Relaxed point defects in InGa4Sb5 (I-4)

Each is one defect in a periodic cell, named by the atoms that it adds and removes. Nearby atoms may have rearranged, and its site needn't be the most stable one. Unless it was free, the lattice is the bulk crystal's, which may come from another functional.

One interstitial In atom (Ga20In6Sb25, charge +1), relaxed in r2SCAN:
51
Lattice="0 9.8218 0 -9.8218 0 0 -4.9109 4.9109 15.55" pbc="T T T"
Sb -3.797 7.098 1.328
Sb -5.943 2.873 1.435
Sb -2.048 1.021 1.639
Sb -9.839 4.89 1.551
Sb -7.832 8.678 1.562
In -4.797 5.1 2.946
Ga -6.932 10.675 2.998
Ga -1.011 2.973 3.091
Ga -8.878 6.8 3.11
Ga -2.944 8.85 3.115
Sb -8.882 1.997 4.586
Sb -10.855 7.757 4.586
In -5.895 2.945 4.662
Sb -6.968 5.94 4.741
Sb -4.914 9.76 4.667
Sb -2.841 3.884 4.773
Ga -11.783 5.91 6.247
Ga -8.034 3.953 6.325
Ga -5.913 7.865 6.26
In -9.8 9.754 6.259
Ga -3.818 11.669 6.352
Sb -3.904 6.954 7.707
Sb -5.954 2.848 7.788
Sb -9.92 4.948 7.874
Sb -7.77 8.764 7.909
Sb -11.773 10.791 7.965
In -4.905 4.927 9.372
Ga -8.857 6.848 9.384
Ga -2.997 8.805 9.368
Ga -6.857 10.762 9.393
Ga -10.797 12.789 9.406
Sb -10.87 7.769 10.825
Sb -8.794 11.852 10.841
Sb -4.91 9.798 10.917
Sb -12.697 3.865 11
Sb -6.961 5.933 10.994
Ga -11.764 5.884 12.439
Ga -13.745 11.733 12.444
Ga -7.886 13.743 12.442
Ga -5.897 7.871 12.463
In -9.83 9.8 12.457
Sb -13.71 6.933 13.913
Sb -5.934 12.675 13.877
Sb -9.834 4.912 13.967
Sb -7.786 8.771 14.09
Sb -11.873 10.819 14.082
Ga -8.844 6.815 15.541
Ga -12.827 8.827 15.539
Ga -6.801 10.782 15.497
Ga -10.817 12.797 15.482
In -4.946 14.716 15.524

One interstitial In atom (Ga20In6Sb25, charge +2, atomic moments summing to 0.6 μB), relaxed in r2SCAN:
51
Lattice="0 9.8218 0 -9.8218 0 0 -4.9109 4.9109 15.55" pbc="T T T"
Sb -3.806 7.102 1.326
Sb -5.945 2.864 1.451
Sb -9.837 4.9 1.539
Sb -2.036 1.023 1.634
Sb -7.844 8.674 1.567
In -4.772 5.096 2.95
Ga -6.912 10.65 3
Ga -0.996 2.979 3.063
Ga -8.878 6.789 3.109
Ga -2.931 8.85 3.11
Sb -8.853 2.018 4.59
Sb -10.844 7.755 4.593
In -5.9 2.96 4.65
Sb -4.916 9.737 4.662
Sb -2.823 3.882 4.77
Sb -6.958 5.931 4.756
Ga -11.788 5.92 6.256
Ga -5.92 7.862 6.281
In -9.815 9.773 6.252
Ga -3.845 11.672 6.315
Ga -8.036 3.972 6.351
Sb -3.91 6.949 7.717
Sb -5.978 2.855 7.786
Sb -9.925 4.952 7.879
Sb -7.797 8.767 7.903
Sb -11.805 10.794 7.958
In -4.892 4.917 9.38
Ga -8.841 6.845 9.392
Ga -3.002 8.799 9.374
Ga -6.855 10.741 9.389
Ga -10.81 12.789 9.399
Sb -10.853 7.77 10.825
Sb -8.791 11.852 10.823
Sb -4.912 9.788 10.925
Sb -12.693 3.861 11.012
Sb -6.949 5.919 11.002
Ga -11.766 5.893 12.437
In -9.819 9.806 12.447
Ga -13.75 11.726 12.448
Ga -7.901 13.741 12.441
Ga -5.9 7.862 12.472
Sb -13.698 6.939 13.922
Sb -5.942 12.675 13.867
Sb -9.833 4.919 13.976
Sb -7.791 8.769 14.092
Sb -11.86 10.821 14.078
Ga -8.841 6.82 15.547
Ga -12.826 8.843 15.537
Ga -6.813 10.784 15.488
Ga -10.83 12.806 15.477
In -4.947 14.712 15.509

Sb in place of one Ga atom (Ga39In10Sb51, charge +2), relaxed in r2SCAN:
100
Lattice="-9.8218 9.8218 6.22 4.9109 14.7327 3.11 -9.8218 0 -12.44" pbc="T T T"
Sb -9.947 4.991 -10.778
Ga -10.827 2.925 -9.282
Ga -8.801 6.91 -9.274
Ga -6.835 10.82 -9.322
In -4.944 14.673 -9.272
Sb -10.861 7.785 -7.854
Sb -8.789 11.868 -7.866
Sb -8.787 2.043 -7.846
Sb -14.718 9.793 -7.776
Sb -4.91 9.818 -7.776
Sb -6.947 5.944 -7.657
Sb -6.976 15.755 -7.684
Ga -13.69 11.724 -6.273
Ga -7.89 3.933 -6.208
Ga -11.751 5.896 -6.215
Ga -15.708 7.877 -6.215
Ga -5.89 7.912 -6.202
In -9.809 9.834 -6.219
Ga -3.936 11.743 -6.207
Ga -7.896 13.744 -6.211
Ga -11.733 15.723 -6.224
Sb -5.934 2.87 -4.754
Sb -13.698 6.949 -4.754
Sb -3.877 6.955 -4.757
Sb -5.939 12.688 -4.755
Sb -13.676 16.783 -4.758
Sb -9.82 4.91 -4.664
Sb -9.816 14.732 -4.662
Sb -7.782 8.791 -4.569
Sb -11.854 10.845 -4.563
Sb -2.041 10.85 -4.577
Sb -15.611 12.624 -4.644
Sb -7.79 18.621 -4.564
Sb -11.863 20.667 -4.574
In -4.92 4.926 -3.118
Ga -8.842 6.842 -3.106
Ga -12.8 8.832 -3.115
Ga -2.996 8.852 -3.125
Ga -16.697 10.746 -3.066
Ga -6.84 10.806 -3.116
Ga -10.795 12.812 -3.108
Ga -0.991 12.799 -3.104
In -4.918 14.723 -3.103
In -14.699 14.811 -3.056
Ga -8.845 16.662 -3.101
Ga -12.798 18.672 -3.101
Sb -8.787 11.861 -1.653
Sb -10.847 7.779 -1.648
Sb -1.04 7.805 -1.648
Sb -4.911 9.82 -1.559
Sb -10.849 17.601 -1.645
Sb -2.888 3.873 -1.465
Sb -6.957 5.938 -1.468
Sb -14.717 9.806 -1.547
Sb -12.675 13.692 -1.456
Sb -2.868 13.702 -1.465
Sb -6.952 15.765 -1.468
Sb -12.682 23.5 -1.465
Ga -1.986 5.923 -0.056
Ga -5.89 7.893 -0.013
In -9.819 9.827 -0.013
In -0.007 9.848 -0.006
Ga -13.76 11.754 0.005
Ga -3.927 11.751 -0.006
Ga -7.895 13.756 -0.025
Ga 1.921 13.75 -0.007
Ga -11.761 15.727 -0.009
Ga -1.925 15.715 -0.014
Ga -5.896 17.717 -0.003
In -9.834 19.647 -0.004
Sb -5.945 12.689 1.442
Sb -3.87 16.787 1.445
Sb -3.89 6.956 1.472
Sb -9.823 14.726 1.531
Sb 0 14.729 1.549
Sb -7.783 8.777 1.631
Sb 2.034 8.821 1.644
Sb -11.863 10.835 1.634
Sb -2.045 10.858 1.642
Sb -7.774 18.625 1.637
Ga -2.968 8.848 3.09
Ga -6.772 10.776 3.063
Ga -10.866 12.839 3.072
Ga -0.972 12.803 3.106
In -4.845 14.7 3.054
Ga -8.913 16.692 3.063
Ga 0.963 16.658 3.114
Ga -2.978 18.664 3.1
Ga -6.841 20.636 3.104
Sb -8.856 11.719 4.467
Sb -6.892 15.893 4.643
Sb -1.032 17.605 4.572
Sb -8.787 21.691 4.563
Sb -4.905 19.648 4.655
Sb -2.846 13.711 4.753
Sb -7.886 13.749 6.216
In -0.006 19.643 6.222
Ga -3.924 21.573 6.231
Ga -5.866 17.77 6.279
Sb -5.945 22.504 7.668

Sb in place of one In atom (Ga40In9Sb51, charge +2), relaxed in r2SCAN:
100
Lattice="-9.8218 9.8218 6.22 4.9109 14.7327 3.11 -9.8218 0 -12.44" pbc="T T T"
Ga -10.752 3.023 -9.307
Ga -8.837 6.865 -9.309
Ga -6.849 10.782 -9.284
Sb -4.911 14.73 -9.328
Sb -10.854 7.783 -7.865
Sb -8.809 11.851 -7.87
Sb -8.786 2.041 -7.84
Sb -14.71 9.821 -7.778
Sb -4.904 9.793 -7.77
Sb -6.953 5.937 -7.687
Sb -6.985 15.784 -7.655
Ga -15.691 7.881 -6.266
Ga -7.892 3.947 -6.213
Ga -11.75 5.894 -6.235
Ga -5.898 7.877 -6.205
In -9.824 9.811 -6.208
Ga -3.974 11.717 -6.195
Ga -13.738 11.751 -6.213
Ga -7.892 13.695 -6.211
Ga -11.75 15.708 -6.226
Sb -5.939 2.871 -4.76
Sb -13.708 6.946 -4.753
Sb -3.875 6.951 -4.756
Sb -15.741 12.697 -4.756
Sb -13.695 16.767 -4.761
Sb -9.829 4.909 -4.663
Sb -5.938 12.69 -4.732
Sb -9.809 14.736 -4.675
Sb -7.777 8.781 -4.573
Sb -11.861 10.844 -4.572
Sb -2.026 10.864 -4.583
Sb -7.782 18.596 -4.584
Sb -11.852 20.642 -4.564
In -4.924 4.921 -3.12
Ga -8.844 6.837 -3.105
Ga -12.798 8.838 -3.115
Ga -2.993 8.851 -3.125
Ga -6.849 10.792 -3.11
Ga -16.66 10.864 -3.094
Ga -10.793 12.797 -3.115
Ga -0.984 12.81 -3.088
In -14.726 14.746 -3.099
In -4.91 14.735 -3.086
Ga -8.838 16.659 -3.1
Ga -12.8 18.638 -3.104
Sb -1.034 7.789 -1.658
Sb -10.851 7.77 -1.648
Sb -14.737 9.801 -1.564
Sb -4.912 9.819 -1.557
Sb -8.784 11.865 -1.649
Sb -10.844 17.585 -1.637
Sb -2.878 3.901 -1.465
Sb -6.954 5.936 -1.466
Sb -12.68 13.698 -1.478
Sb -6.953 15.763 -1.456
Sb -2.871 13.699 -1.448
Sb -12.647 23.503 -1.43
Ga -1.936 5.916 -0.009
Ga -5.885 7.887 -0.01
In -9.825 9.823 -0.024
In -0.012 9.824 -0.002
Ga -3.942 11.745 0.011
Ga -13.771 11.763 -0.017
Ga -7.894 13.752 -0.007
Ga 1.892 13.796 -0.027
Ga -11.759 15.702 0.001
Ga -1.941 15.731 -0.01
Ga -5.897 17.721 0.008
In -9.82 19.635 -0.001
Sb -3.882 6.956 1.463
Sb -5.954 12.691 1.479
Sb -3.881 16.783 1.467
Sb -0.001 4.941 1.554
Sb -7.784 8.781 1.619
Sb 2.046 8.803 1.632
Sb -11.871 10.846 1.611
Sb -2.045 10.851 1.64
Sb -9.813 14.72 1.564
Sb -0.021 14.723 1.551
Sb -7.781 18.609 1.649
In -4.899 4.915 3.102
Ga -2.97 8.84 3.095
Ga -6.81 10.754 3.087
Ga -10.869 12.804 3.092
Ga -0.997 12.8 3.112
In -4.905 14.74 3.106
Ga -8.849 16.666 3.116
Ga 0.96 16.673 3.059
Ga -2.968 18.665 3.109
Ga -6.836 20.623 3.102
Sb -8.778 11.895 4.545
Sb -1.011 17.591 4.586
Sb -8.775 21.675 4.582
Sb -6.96 15.747 4.744
Sb -4.915 19.632 4.674
Sb -2.87 13.7 4.754
Ga -5.894 17.701 6.231
Ga -3.87 21.562 6.213
Ga -7.884 13.774 6.268
Sb -5.959 22.469 7.649

One Sb vacancy (Ga40In10Sb49, charge +3), relaxed in r2SCAN:
99
Lattice="-9.8218 9.8218 6.22 4.9109 14.7327 3.11 -9.8218 0 -12.44" pbc="T T T"
In -9.805 0.025 -12.416
Ga -10.821 2.94 -9.286
Ga -6.646 11.215 -9.057
Ga -9.071 6.445 -8.997
Sb -8.786 2.033 -7.853
Sb -10.916 7.821 -7.797
Sb -14.739 9.825 -7.77
Sb -8.841 11.886 -7.818
Sb -4.876 9.785 -7.748
Sb -6.959 15.748 -7.683
Sb -6.897 5.927 -7.65
Ga -7.904 3.904 -6.194
Ga -11.771 5.863 -6.181
Ga -15.706 7.904 -6.205
Ga -5.908 7.907 -6.158
Ga -13.745 11.745 -6.216
Ga -3.926 11.778 -6.192
Ga -7.883 13.779 -6.179
Ga -11.732 15.711 -6.239
In -9.817 19.633 -6.213
In -9.8 9.825 -6.148
Sb -3.864 6.946 -4.759
Sb -5.927 2.871 -4.75
Sb -9.816 4.906 -4.653
Sb -13.707 6.959 -4.742
Sb -15.754 12.653 -4.75
Sb -5.933 12.695 -4.741
Sb -13.683 16.764 -4.717
Sb -2.037 10.846 -4.572
Sb -11.866 10.864 -4.566
Sb -9.829 14.735 -4.648
Sb -7.785 18.609 -4.564
Sb -11.835 20.684 -4.567
Sb -7.767 8.797 -4.527
In -4.899 4.915 -3.112
Ga -8.848 6.838 -3.095
Ga -12.808 8.855 -3.119
Ga -3.005 8.854 -3.124
Ga -16.675 10.795 -3.095
Ga -6.833 10.83 -3.093
Ga -10.806 12.81 -3.094
Ga -0.994 12.821 -3.118
In -14.734 14.686 -3.121
In -4.911 14.738 -3.094
Ga -8.838 16.663 -3.098
Ga -12.769 18.69 -3.123
Sb -1.042 7.7 -1.683
Sb -10.848 7.802 -1.658
Sb -14.726 9.823 -1.553
Sb -8.788 11.872 -1.642
Sb -10.848 17.595 -1.648
Sb -2.865 3.869 -1.468
Sb -6.935 5.956 -1.483
Sb -4.908 9.823 -1.544
Sb -12.692 13.701 -1.457
Sb -2.86 13.703 -1.461
Sb -6.951 15.76 -1.465
Sb -12.686 23.519 -1.462
In -0.358 10.01 -0.306
Ga -1.98 5.882 0.012
Ga -5.898 7.903 -0.001
In -9.818 9.835 -0.004
Ga -13.757 11.754 0.006
Ga -3.928 11.764 0.002
Ga -7.883 13.755 -0.013
Ga 1.906 13.811 0.005
Ga -11.748 15.717 -0.014
Ga -1.934 15.724 -0.014
Ga -5.886 17.704 -0.005
In -9.839 19.648 -0.012
Sb -0.03 4.849 1.52
Sb -3.904 6.946 1.464
Sb -5.941 12.691 1.467
Sb -9.824 14.714 1.54
Sb -3.875 16.777 1.455
Sb -7.775 8.808 1.636
Sb -11.856 10.863 1.635
Sb -0.009 14.762 1.557
Sb -7.782 18.608 1.611
Sb -2.05 10.864 1.716
Ga -6.835 20.62 3.033
Ga -3.028 8.816 3.104
Ga -6.833 10.808 3.104
Ga -10.802 12.805 3.113
Ga -0.982 12.864 3.117
In -4.884 14.732 3.086
Ga -8.836 16.664 3.052
Ga 0.985 16.67 3.129
Ga -2.928 18.66 3.058
Sb -8.725 21.739 4.532
Sb -8.788 11.86 4.56
Sb -1.025 17.604 4.577
Sb -4.864 19.719 4.593
Sb -6.997 15.726 4.734
Sb -2.88 13.703 4.766
Ga -5.527 17.548 5.871
Ga -7.87 13.704 6.235
Ga -3.863 21.585 6.226
Sb -5.92 22.546 7.617

Ga in place of one Sb atom (Ga41In10Sb49, charge -2), relaxed in r2SCAN:
100
Lattice="-9.8218 9.8218 6.22 4.9109 14.7327 3.11 -9.8218 0 -12.44" pbc="T T T"
Ga -9.819 4.907 -10.885
Ga -10.741 3.151 -9.466
Ga -8.913 6.673 -9.464
Ga -6.852 10.791 -9.354
In -14.703 4.931 -9.326
Sb -8.826 2.056 -7.901
Sb -10.816 7.759 -7.897
Sb -8.791 11.852 -7.868
Sb -4.918 9.817 -7.774
Sb -6.988 5.959 -7.71
Sb -6.939 15.79 -7.658
Ga -7.895 3.93 -6.257
Ga -11.762 5.894 -6.259
Ga -7.891 13.763 -6.252
Ga -15.721 7.898 -6.218
Ga -5.893 7.866 -6.225
In -9.835 9.8 -6.235
Ga -13.767 11.756 -6.2
Ga -3.933 11.76 -6.224
Ga -11.756 15.72 -6.228
Sb -5.948 2.875 -4.766
Sb -13.698 6.95 -4.763
Sb -15.792 12.697 -4.79
Sb -5.946 12.695 -4.759
Sb -13.714 16.765 -4.758
Sb -9.826 4.907 -4.681
Sb -3.88 6.956 -4.743
Sb -9.818 14.729 -4.667
Sb -7.776 8.786 -4.581
Sb -11.857 10.849 -4.578
Sb -2.046 10.852 -4.579
Sb -7.749 18.584 -4.6
Sb -11.861 20.665 -4.579
In -4.89 4.893 -3.1
Ga -8.841 6.833 -3.109
Ga -12.806 8.844 -3.118
Ga -2.957 8.838 -3.1
Ga -16.67 10.832 -3.113
Ga -6.841 10.804 -3.116
Ga -10.811 12.808 -3.105
Ga -0.982 12.806 -3.106
In -14.769 14.719 -3.112
In -4.898 14.756 -3.127
Ga -8.846 16.684 -3.115
Ga -12.813 18.658 -3.118
Sb -1.048 7.744 -1.618
Sb -10.85 7.779 -1.647
Sb -14.737 9.82 -1.56
Sb -4.91 9.81 -1.556
Sb -8.791 11.866 -1.645
Sb -10.859 17.596 -1.64
Sb -6.944 5.934 -1.47
Sb -12.704 13.706 -1.468
Sb -2.874 13.698 -1.464
Sb -6.956 15.759 -1.473
Sb -12.697 23.537 -1.471
Sb -2.851 3.915 -1.433
In -0.013 0.037 -0.007
Ga -5.882 7.881 0.02
In -9.829 9.828 0.007
In 0.011 9.793 0.002
Ga -3.93 11.746 0.011
Ga -13.756 11.75 0.008
Ga 1.93 13.75 -0.003
Ga -7.895 13.76 0.004
Ga -11.758 15.712 0.006
Ga -1.923 15.72 -0.012
Ga -5.894 17.72 -0.002
In -9.821 19.649 -0.001
Ga -1.762 5.829 0.138
Sb -3.849 6.941 1.434
Sb -5.938 12.687 1.471
Sb -3.874 16.774 1.459
Sb -7.781 8.786 1.64
Sb -2.04 10.831 1.648
Sb -9.824 14.73 1.569
Sb 0.003 14.731 1.558
Sb -7.783 18.606 1.647
Sb 2.031 8.756 1.674
Sb -11.865 10.856 1.654
Ga -2.983 8.813 3.115
Ga -6.864 10.806 3.116
Ga -10.804 12.8 3.148
Ga -0.988 12.8 3.111
In -4.931 14.753 3.119
Ga -8.843 16.668 3.145
Ga 1.006 16.668 3.112
Ga -2.974 18.662 3.111
Ga -6.842 20.626 3.107
Sb -8.764 11.898 4.597
Sb -1.013 17.606 4.58
Sb -8.794 21.676 4.581
Sb -4.909 9.821 4.66
Sb -4.91 19.634 4.668
Sb -2.875 13.699 4.752
Sb -6.969 15.722 4.781
Ga -5.922 17.709 6.218
Ga -3.937 21.575 6.228
Ga -8.062 13.821 6.352
Sb -5.937 22.519 7.695

In in place of one Sb atom (Ga40In11Sb49, charge -2), relaxed in r2SCAN:
100
Lattice="-9.8218 9.8218 6.22 4.9109 14.7327 3.11 -9.8218 0 -12.44" pbc="T T T"
Ga -10.795 3.057 -9.384
Ga -8.861 6.766 -9.385
Ga -6.838 10.818 -9.356
In -14.702 4.925 -9.33
Sb -8.824 2.027 -7.879
Sb -10.825 7.774 -7.87
Sb -8.796 11.839 -7.867
Sb -4.919 9.82 -7.774
Sb -6.961 5.968 -7.678
Sb -6.959 15.757 -7.652
Ga -7.903 3.926 -6.26
Ga -11.763 5.89 -6.253
Ga -15.72 7.896 -6.22
Ga -5.871 7.874 -6.202
In -9.835 9.804 -6.214
Ga -13.74 11.74 -6.199
Ga -3.937 11.77 -6.233
Ga -7.908 13.742 -6.246
Ga -11.755 15.716 -6.227
Sb -5.957 2.865 -4.784
Sb -13.7 6.95 -4.764
Sb -15.757 12.682 -4.794
Sb -5.95 12.692 -4.758
Sb -13.71 16.765 -4.758
Sb -9.827 4.906 -4.68
Sb -3.871 6.957 -4.724
Sb -9.821 14.729 -4.661
Sb -7.77 8.785 -4.575
Sb -11.845 10.851 -4.559
Sb -2.049 10.869 -4.595
Sb -7.781 18.572 -4.565
Sb -11.858 20.663 -4.582
In -4.912 4.882 -3.12
Ga -8.843 6.833 -3.11
Ga -12.807 8.841 -3.117
Ga -2.957 8.864 -3.115
Ga -16.67 10.831 -3.117
Ga -6.842 10.805 -3.113
Ga -10.814 12.817 -3.093
Ga -0.978 12.806 -3.106
In -14.772 14.724 -3.115
In -4.894 14.733 -3.106
Ga -8.867 16.675 -3.086
Ga -12.815 18.661 -3.118
Sb -10.852 7.777 -1.647
Sb -1.053 7.774 -1.644
Sb -14.737 9.821 -1.561
Sb -4.911 9.809 -1.558
Sb -8.792 11.87 -1.641
Sb -10.876 17.595 -1.625
Sb -2.878 3.906 -1.457
Sb -6.949 5.931 -1.475
Sb -12.709 13.713 -1.464
Sb -2.865 13.684 -1.452
Sb -6.957 15.754 -1.468
Sb -12.696 23.542 -1.477
In -0.009 0.054 -0.003
Ga -5.905 7.885 0.009
In -9.842 9.833 0.003
In 0.014 9.792 0.007
Ga -3.927 11.735 0.013
Ga -13.757 11.752 0.002
Ga 1.932 13.749 -0.005
Ga -7.892 13.756 0.01
Ga -11.764 15.711 0.016
Ga -1.917 15.717 -0.016
Ga -5.896 17.718 -0.002
In -9.823 19.65 -0.002
Ga -1.857 5.877 0.056
Sb -3.883 6.954 1.428
Sb -3.864 16.779 1.444
Sb -5.931 12.683 1.47
In 0.004 4.903 1.552
Sb -7.796 8.78 1.624
Sb -9.823 14.729 1.569
Sb 0.006 14.729 1.558
Sb -7.784 18.605 1.644
Sb 2.053 8.788 1.676
Sb -2.037 10.827 1.65
Sb -11.873 10.86 1.652
Ga -2.979 8.81 3.112
Ga -6.854 10.783 3.093
Ga -10.806 12.802 3.144
Ga -0.984 12.796 3.11
In -4.905 14.756 3.099
Ga -8.842 16.667 3.141
Ga 1.001 16.666 3.115
Ga -2.976 18.662 3.109
Ga -6.841 20.623 3.105
Sb -8.752 11.875 4.559
Sb -1.018 17.604 4.579
Sb -8.792 21.673 4.581
Sb -4.905 9.816 4.657
Sb -4.911 19.632 4.668
Sb -2.869 13.694 4.751
Sb -6.939 15.729 4.751
Ga -5.916 17.706 6.22
Ga -3.935 21.572 6.226
Ga -7.963 13.771 6.267
Sb -5.925 22.539 7.693
